Relaxed surfaces of HfTa2Te6 (P-31m)

Miller indices refer to the conventional cell with roughly a = 6.6 Å, c = 6.9 Å. A slab's termination, or an adsorbate's site, needn't be the most stable one. Unless it was free, the lattice is the bulk crystal's, which may come from another functional.

A (0001) slab (2 Hf, 4 Ta and 12 Te atoms), relaxed in r2SCAN+D4:
18
Lattice="6.5642 0 0 -3.2821 5.6847 0 0 0 25.475" pbc="T T F"
Te 4.332 0 7.496
Te 1.116 1.933 7.496
Te -2.166 3.752 7.496
Hf 0 0 9.273
Ta 3.282 1.895 9.289
Ta 0 3.79 9.289
Te 2.222 0 11.06
Te -1.111 1.924 11.06
Te 2.171 3.761 11.06
Te 4.342 0 14.415
Te 1.111 1.924 14.415
Te -2.171 3.761 14.415
Hf 0 0 16.202
Ta 3.282 1.895 16.186
Ta 0 3.79 16.186
Te 2.232 0 17.979
Te -1.116 1.933 17.979
Te 2.166 3.752 17.979
